Relaxed structures from a DFT study of the reaction Si-C + HF → Si-F + H-C of one molecule with one Si-C bond in hydrogenated amorphous silicon carbonitride (SiCN:H) with 21% H (modelled as Si46N32C26H28)

They can include metastable forms, forms that only their symmetry keeps from distorting, and reference structures, such as a clean host or a free molecule. Many lattices were held, and may come from another functional. Learned potentials proposed many of the starting structures, and made any amorphous part.

A cell of the film with the gas or its products, at a minimum along the reaction's path (26 C, 1 F, 29 H, 32 N and 46 Si atoms), relaxed in r2SCAN+rVV10:
134
Lattice="11.2786 -0.0256 -0.1867 -0.0251 11.1966 0.0234 -0.1869 0.023 10.8884" pbc="T T T"
N 6.565 1.057 0.201
Si 1.901 2.679 0.219
Si 4.698 0.863 0.321
Si 3.635 5.713 0.288
Si 7.065 5.455 0.474
H 2.391 7.98 0.533
C 0.819 1.161 0.598
Si 0.488 4.74 0.685
H 0.427 6.211 0.667
C 3.433 7.666 0.712
H 1.514 0.341 0.86
Si 9.098 2.982 0.93
N 7.681 3.928 1.008
C 2.341 4.361 1.04
Si 6.937 8.334 1.034
N 7.658 9.941 1.007
H 5.184 4.138 1.051
C 5.255 5.245 1.122
N 10.462 3.983 1.429
N 7.751 6.837 1.425
H 10.539 10.376 1.357
Si 10.722 0.637 1.598
H 4.529 0.977 1.777
H 7.13 3.655 1.819
Si 7.49 0.219 1.86
C 8.946 1.383 1.951
N 5.74 8.535 2.25
H 2.56 1.265 2.389
Si 4.042 8.211 2.413
Si 2.648 3.893 2.805
Si 5.18 5.467 2.993
C 2.713 2.047 3.126
Si 10.49 4.499 3.07
Si 8.115 6.411 3.093
H 9.437 8.991 3.276
N 9.848 6.089 3.391
N 3.361 9.57 3.391
C -0.058 1.035 3.498
N 6.935 5.125 3.482
N 4.163 6.877 3.473
H 3.636 1.846 3.663
Si 9.557 1.778 3.7
N 4.08 4.337 3.7
C 6.724 10.805 3.669
C 0.999 4.16 3.755
Si 6.54 8.859 3.765
N 9.31 3.496 3.902
Si 1.155 2.264 4.075
C 10.026 9.001 4.205
Si 4.727 10.427 4.299
H 7.049 2.73 4.47
Si 10.584 7.208 4.55
C 7.599 7.522 4.474
Si 10.743 10.738 4.52
Si 7.756 4.013 4.579
Si 2.52 9.616 5.027
H 5.491 2.941 5.131
Si 4.296 7.411 5.118
C 5.366 8.915 5.122
C 9.394 0.712 5.213
N 0.888 6.844 5.173
Si 1.177 5.141 5.291
Si 7.677 0.031 5.355
H 5.889 1.215 5.359
H 10.532 3.752 5.433
Si 4.187 4.634 5.427
C 3.609 11.155 5.543
Si 8.786 8.423 5.572
N 5.155 6.018 5.706
C 0.937 10.402 5.683
N 1.297 2.107 5.782
H 4.069 2.437 5.924
C 4.922 3.128 6.048
Si 6.805 6.4 5.958
Si 2.021 0.619 6.112
N 6.575 1.093 6.103
C 11.084 4.414 6.116
N 2.694 5.004 6.134
C 2.942 8.145 6.131
N 9.762 7.063 6.166
C 7.841 4.875 6.319
C 7.894 9.759 6.517
Si 6.217 9.027 6.702
Si 9.655 5.389 6.763
Si 1.413 7.432 6.805
H 3.546 8.566 6.947
Si 9.756 1.019 7.04
Si 0.682 3.029 7.094
Si 5.884 2.165 7.279
N 6.66 7.473 7.326
Si 3.969 10.992 7.34
H 8.423 1.263 7.556
Si 0.601 10.237 7.561
N 5.074 9.763 7.703
N 10.717 2.215 7.795
N 0.631 8.574 7.836
N 10.245 10.723 7.816
C 2.158 0.161 7.942
Si 2.6 4.972 7.909
N 1.361 6.15 7.979
C 4.625 1.273 8.188
C 2.119 3.247 8.207
Si 7.677 4.394 8.235
H 11.108 8.173 8.156
Si 8.657 10.03 8.21
N 9.427 4.631 8.434
N 6.979 2.792 8.484
H 5.349 9.801 8.671
Si 2.951 1.695 8.758
H 1.111 6.515 8.894
N 8.682 8.449 8.94
H 5.121 0.775 9.019
H 4.316 6.365 8.952
Si 7.188 7.484 8.979
Si 10.204 3.182 9.131
H 1.578 3.548 9.116
H 3.432 8.613 9.142
H 5.944 5.68 9.215
N 7.612 11.092 9.236
H 4.514 4.633 9.335
C 3.783 5.456 9.275
H 9.537 5.566 9.46
C 7.012 5.676 9.463
Si 7.526 1.598 9.704
H 9.232 8.35 9.796
N 9.029 2.412 10.173
N 0.307 3.664 10.243
C 6.111 8.417 10.183
F 9.623 6.194 10.295
Si 4.26 8.751 10.359
H 0.321 0.935 10.452
N 3.17 1.843 10.498
Si 6.516 10.369 10.463
N 4.681 10.454 10.675

A cell of the film after the reaction (26 C, 1 F, 29 H, 32 N and 46 Si atoms), relaxed in r2SCAN+rVV10:
134
Lattice="11.2786 -0.0256 -0.1867 -0.0251 11.1966 0.0234 -0.1869 0.023 10.8884" pbc="T T T"
N 6.61 1.059 0.192
Si 1.924 2.685 0.225
Si 4.75 0.858 0.314
Si 3.673 5.761 0.309
H 0.164 6.158 0.281
H 2.414 8.004 0.539
C 0.881 1.143 0.611
Si 0.46 4.738 0.608
C 3.456 7.697 0.731
H 1.591 0.335 0.867
Si 7.265 5.423 0.89
Si 9.135 2.94 0.956
C 2.327 4.439 1.038
N 7.702 9.932 1.007
H 5.248 4.192 1.071
C 5.331 5.296 1.149
Si 6.954 8.346 1.072
N 7.667 3.788 1.201
N 10.457 4.032 1.417
H 10.645 10.331 1.389
Si 10.801 0.599 1.616
N 7.789 6.938 1.635
H 4.573 0.938 1.772
H 7.003 3.287 1.781
Si 7.558 0.204 1.869
C 9.033 1.331 1.957
N 5.746 8.598 2.263
H 2.61 1.306 2.374
Si 4.056 8.255 2.43
Si 2.664 3.944 2.803
Si 5.211 5.519 3.03
C 2.77 2.094 3.103
Si 10.531 4.515 3.075
Si 8.177 6.487 3.237
H 9.484 8.996 3.307
N 3.365 9.605 3.404
C 0.022 1.03 3.509
N 6.979 5.187 3.494
N 9.896 6.1 3.459
N 4.19 6.923 3.49
H 3.706 1.904 3.623
Si 9.634 1.772 3.7
N 4.105 4.379 3.703
C 6.79 10.832 3.665
C 1.037 4.179 3.762
Si 6.571 8.907 3.773
N 9.373 3.484 3.879
Si 1.219 2.28 4.08
C 10.075 9.012 4.234
Si 4.74 10.468 4.295
H 7.087 2.752 4.378
Si 7.82 4.021 4.525
C 7.628 7.59 4.538
Si 10.795 10.746 4.54
Si 10.64 7.23 4.603
H 5.588 3.012 5.134
Si 4.338 7.448 5.137
C 5.389 8.969 5.114
Si 2.551 9.637 5.052
C 9.457 0.73 5.22
N 0.946 6.863 5.199
Si 7.74 0.063 5.35
H 5.956 1.258 5.296
Si 1.224 5.156 5.308
H 10.577 3.772 5.437
Si 4.225 4.659 5.436
Si 8.836 8.453 5.621
C 3.635 11.183 5.555
N 5.2 6.044 5.695
C 0.972 10.41 5.72
N 1.353 2.128 5.787
H 4.152 2.445 5.858
Si 6.857 6.431 5.925
C 4.982 3.155 6.035
Si 2.05 0.636 6.136
N 6.602 1.105 6.067
C 11.137 4.425 6.123
C 7.918 4.885 6.203
N 2.741 5.024 6.156
N 9.814 7.089 6.205
C 2.99 8.169 6.159
C 7.947 9.812 6.524
Si 6.263 9.101 6.673
Si 9.711 5.387 6.785
Si 1.465 7.445 6.833
H 3.597 8.594 6.97
Si 9.804 1.001 7.057
Si 0.716 3.032 7.104
N 6.717 7.558 7.239
Si 5.915 2.157 7.258
Si 3.999 11.011 7.351
H 8.467 1.233 7.559
Si 0.645 10.242 7.595
N 5.116 9.79 7.706
N 10.767 2.194 7.803
N 10.283 10.7 7.843
Si 2.631 4.986 7.935
N 0.697 8.582 7.88
C 2.196 0.177 7.966
Si 7.74 4.324 8.034
N 1.388 6.155 7.992
C 4.659 1.292 8.189
C 2.155 3.261 8.217
H 5.824 5.642 8.211
Si 8.691 9.998 8.224
N 7.049 2.742 8.43
N 9.428 4.575 8.368
H -0.12 8.206 8.362
H 5.395 9.845 8.671
Si 2.991 1.717 8.771
C 6.707 5.592 8.853
H 1.141 6.519 8.908
Si 7.136 7.433 8.905
N 8.672 8.386 8.947
H 5.171 0.805 9.017
H 4.336 6.379 9.021
Si 10.201 3.197 9.114
H 1.606 3.552 9.123
H 3.487 8.593 9.141
N 7.661 11.064 9.249
C 3.782 5.481 9.323
H 4.511 4.663 9.399
Si 7.574 1.585 9.683
H 6.33 5.121 9.763
H 9.11 8.377 9.873
N 9.049 2.408 10.185
N 0.327 3.606 10.239
C 6.148 8.356 10.21
Si 4.302 8.742 10.364
H 0.379 0.926 10.465
N 3.22 1.869 10.514
Si 6.565 10.357 10.465
F 8.286 5.601 10.666
N 4.736 10.447 10.654

A cell of the film with the gas or its products, at a minimum along the reaction's path (26 C, 1 F, 29 H, 32 N and 46 Si atoms), relaxed in r2SCAN+rVV10:
134
Lattice="10.6766 -0.1583 -0.1676 -0.1569 11.6929 0.0446 -0.16 0.0459 11.3852" pbc="T T T"
H 2.436 1.194 -0.03
Si 6.587 5.197 0.17
H 1.894 7.767 0.218
Si 3.743 9.613 0.167
C 6.709 11.198 0.171
C 3.71 11.397 0.325
H 7.465 0.388 0.432
N 5.646 6.694 0.441
Si 4.766 3.012 0.516
H 1.337 4.121 0.838
H 1.432 11.086 0.759
H 10.425 6.979 1.286
C 9.404 7.373 1.266
H 7.071 3.153 1.357
C 6.23 3.861 1.365
Si 9.339 9.184 1.425
N 4.897 9.103 1.516
H 9.846 0.612 1.629
N 3.918 2.158 1.764
Si 6.151 10.349 1.792
H 8.81 6.756 1.938
Si 4.989 7.406 1.935
Si 3.979 0.435 2.013
H 2.61 8.047 1.955
Si 1.045 11.185 2.16
H 0.485 1.86 2.331
H 2.62 6.336 2.276
H 6.003 4.118 2.402
C 7.746 9.565 2.376
N 0.096 9.749 2.424
C 0.042 0.865 2.454
C 3.144 7.271 2.512
H 6.279 0.875 2.608
H 3.951 2.682 2.644
H 6.921 6.078 2.685
C 5.652 0.034 2.964
H 3.808 4.808 3.01
H 8.046 10.375 3.073
N 2.53 11.524 3.103
C 6.269 6.751 3.256
Si 7.383 8.283 3.687
H 1.377 4.353 3.83
Si 10.397 8.984 3.814
Si 10.257 0.42 4.035
N 3.901 4.847 4.023
H 8.566 1.968 4.051
N 9.056 7.893 4.226
H 0.954 8.402 4.203
Si 2.932 7.692 4.348
N 8.683 1 4.356
H 1.415 2.011 4.606
N 9.979 10.417 4.633
Si 5.211 5.857 4.659
H 6.229 2.012 4.769
Si 2.313 4.95 4.821
Si 2.967 11.2 4.775
Si 5.865 0.58 4.941
N 6.464 9.144 4.883
C 3.292 9.405 5.05
N 0.659 1.624 5.169
N 1.799 6.608 5.181
N 4.377 7.219 5.15
H 7.525 6.571 5.577
Si 4.918 8.741 5.569
N 4.261 0.512 5.677
Si 8.771 7.305 5.833
N 1.737 11.149 5.942
Si 8.636 0.875 6.083
H 9.466 3.02 6.094
H 2.069 3.007 6.203
Si 9.981 9.879 6.309
C 7.079 -0.063 6.407
C 2.446 4.009 6.391
C 5.533 5.258 6.419
Si 7.005 9.728 6.444
Si 2.164 9.629 6.526
Si 1.044 0.72 6.596
H 6.48 4.723 6.588
N 9.947 6.298 6.602
Si 0.87 7.1 6.564
N 0.641 8.831 6.569
N 8.81 2.503 6.682
C 10.063 -0.092 6.907
C 8.557 8.861 6.914
Si 4.252 4.009 7.057
H 7.682 6.039 7.272
C 5.547 8.86 7.323
Si 4.128 1.025 7.458
N 4.951 2.524 7.655
Si 5.564 6.886 7.706
C 2.195 1.025 8.091
Si 2.026 4.741 8.122
C 1.431 6.495 8.241
C 7.338 6.546 8.17
Si 6.957 0.355 8.262
Si 10.211 6 8.345
C 2.786 9.553 8.277
Si 8.934 2.748 8.392
N 3.629 4.586 8.496
Si 8.244 8.072 8.591
Si 4.6 9.838 8.587
Si 9.846 -0.044 8.703
N 9.127 4.479 8.724
N 7.374 1.999 8.831
C 5.023 11.641 8.75
Si 1.924 11.042 9.001
N 10.147 1.632 9.062
N 8.085 11.101 9.102
Si 5.857 2.731 9.241
C 4.412 6.942 9.249
Si 2.605 7.793 9.191
Si 7.649 5.185 9.336
Si 1.177 2.132 9.35
N 1.269 3.853 9.388
C 9.816 7.502 9.531
N 0.316 10.721 9.461
C 6.063 4.438 9.83
Si 4.375 5.168 9.836
C 7.29 8.437 10.201
N 4.701 9.368 10.273
Si 5.538 7.878 10.439
Si 0.074 9.266 10.415
Si 5.136 0.255 10.627
N 5.138 1.991 10.637
Si 7.764 10.203 10.559
H 0.202 6.65 10.677
N 1.786 2.016 10.923
C 1.931 8.623 10.895
N 7.967 5.68 10.959
Si 8.58 7.253 10.966
Si 1.954 3.721 11.06
N 3.593 4.331 11.196
F 0.732 6.056 11.235
N 9.394 9.844 11.215

A cell of the film after the reaction (26 C, 1 F, 29 H, 32 N and 46 Si atoms), relaxed in r2SCAN+rVV10:
134
Lattice="10.6766 -0.1583 -0.1676 -0.1569 11.6929 0.0446 -0.16 0.0459 11.3852" pbc="T T T"
N 9.523 10.03 0.009
Si 6.639 5.207 0.179
Si 3.745 9.578 0.212
C 6.673 11.22 0.217
H 1.809 7.767 0.263
C 3.662 11.381 0.312
H 1.197 4.666 0.446
H 7.417 0.414 0.483
Si 4.711 3.029 0.502
N 5.679 6.685 0.482
H 1.441 11.068 0.794
H 7.005 3.097 1.313
C 6.204 3.852 1.343
H 10.486 7.051 1.332
C 9.45 7.404 1.27
Si 9.327 9.221 1.502
N 4.909 9.098 1.557
H 9.876 0.603 1.652
N 3.859 2.157 1.742
Si 6.159 10.338 1.842
H 8.847 6.771 1.919
Si 3.956 0.429 2.017
Si 5.016 7.397 1.975
H 2.636 8.035 1.991
Si 1.052 11.147 2.203
H 2.649 6.325 2.305
H 0.522 1.833 2.389
H 6.004 4.089 2.391
C 0.065 0.842 2.486
C 7.747 9.549 2.463
N 0.126 9.708 2.478
H 6.273 0.868 2.631
H 3.859 2.691 2.617
C 3.168 7.26 2.551
H 6.933 6.038 2.721
C 5.635 0.033 2.977
H 3.92 4.85 2.98
N 2.539 11.496 3.132
H 8.03 10.356 3.171
C 6.298 6.727 3.292
Si 7.42 8.228 3.748
H 1.446 4.306 3.79
Si 10.432 8.923 3.865
N 3.968 4.839 3.996
Si 10.267 0.368 4.059
H 8.521 1.856 4.062
H 1.008 8.377 4.245
N 9.104 7.815 4.288
N 8.669 0.888 4.35
Si 2.921 7.662 4.391
H 1.374 2.025 4.66
Si 5.249 5.851 4.688
N 10.003 10.369 4.661
H 6.255 1.964 4.81
Si 2.37 4.941 4.77
Si 2.966 11.162 4.808
N 6.449 9.075 4.909
Si 5.857 0.54 4.959
C 3.288 9.37 5.104
N 0.632 1.599 5.212
N 1.781 6.563 5.185
N 4.361 7.169 5.205
H 7.631 6.404 5.595
Si 4.909 8.693 5.611
N 4.254 0.493 5.69
Si 8.852 7.154 5.915
N 1.74 11.122 5.98
Si 8.611 0.762 6.078
H 9.332 2.947 6.08
H 2.188 3.011 6.247
C 2.591 4.021 6.324
Si 9.975 9.819 6.33
C 5.621 5.261 6.449
Si 7.004 9.655 6.453
C 6.902 11.547 6.47
Si 1.034 0.684 6.624
N 8.691 2.39 6.647
H 6.585 4.75 6.599
Si 0.888 7.046 6.639
N 0.636 8.78 6.603
Si 2.153 9.603 6.586
N 10.034 6.121 6.749
C 8.557 8.792 6.89
Si 4.371 3.981 7.044
C 9.907 11.533 6.986
H 7.769 6.094 7.332
C 5.547 8.833 7.359
Si 4.133 1.013 7.453
N 5.014 2.48 7.623
Si 5.636 6.895 7.756
Si 2.206 4.823 7.97
C 2.193 1.071 8.099
C 1.59 6.515 8.244
C 7.418 6.589 8.233
Si 6.93 0.273 8.281
Si 8.794 2.626 8.349
C 2.768 9.581 8.339
N 3.705 4.462 8.531
Si -0.192 5.437 8.643
Si 8.289 8.171 8.627
Si 4.588 9.809 8.623
Si 9.848 -0.048 8.733
N 8.987 4.285 8.666
C 4.997 11.608 8.771
N 7.314 1.893 8.879
N 10.095 1.647 9.01
N 1.11 3.995 9.078
Si 1.979 11.124 9.12
N 8.093 11.068 9.132
Si 1.09 2.214 9.235
Si 2.629 7.816 9.234
Si 5.841 2.705 9.253
Si 7.67 5.175 9.337
C 4.462 6.939 9.279
H -0.035 7.63 9.255
C 9.841 7.996 9.595
N 0.371 10.911 9.627
C 6.097 4.417 9.847
Si 4.431 5.178 9.831
F -0.149 5.817 10.245
C 7.329 8.466 10.27
N 4.704 9.342 10.312
Si 5.591 7.878 10.489
Si 5.107 0.247 10.643
N 5.056 1.993 10.625
Si 0.055 9.518 10.605
Si 7.765 10.242 10.637
N 1.663 2.285 10.832
Si 1.903 3.958 10.921
N 8.008 5.717 10.94
Si 8.691 7.286 10.954
C 1.924 8.635 10.971
N 3.56 4.396 11.181
H 2.16 1.55 11.329
